Relaxed crystal structures

CuMo3Se4 (P-1), relaxed in r2SCAN+rVV10:
{"group": "P-1", "cell": {"a": 6.741, "b": 6.802, "c": 6.813, "alpha": 97.17, "beta": 92.87, "gamma": 95.83}, "sites": [["Mo", "2i", 0.2338, 0.4117, 0.5434], ["Mo", "2i", 0.5434, 0.2344, 0.4053], ["Mo", "2i", 0.4125, 0.5342, 0.2368], ["Se", "2i", 0.3693, 0.135, 0.7194], ["Se", "2i", 0.7361, 0.3827, 0.116], ["Se", "2i", 0.1329, 0.7214, 0.3837], ["Se", "2i", 0.2048, 0.1894, 0.2017], ["Cu", "2i", 0.1477, 0.9409, 0.9075]]}

Ac3SbSe3 (C2), relaxed in r2SCAN+rVV10:
{"group": "C2", "cell": {"a": 13.582, "b": 9.533, "c": 9.518, "beta": 135.3}, "sites": [["Ac", "4c", 0.3767, 0.25, 0.6256], ["Ac", "4c", 0.2541, -0.0001, 0.1286], ["Ac", "2a", 0, 0.3794, 0], ["Ac", "2b", 0, 0.1273, 0.5], ["Sb", "4c", 0.0794, 0.079, 0.2506], ["Se", "4c", 0.9286, 0.4267, 0.6018], ["Se", "4c", 0.3248, 0.3262, 0.2494], ["Se", "4c", 0.8248, 0.6765, 0.899]]}
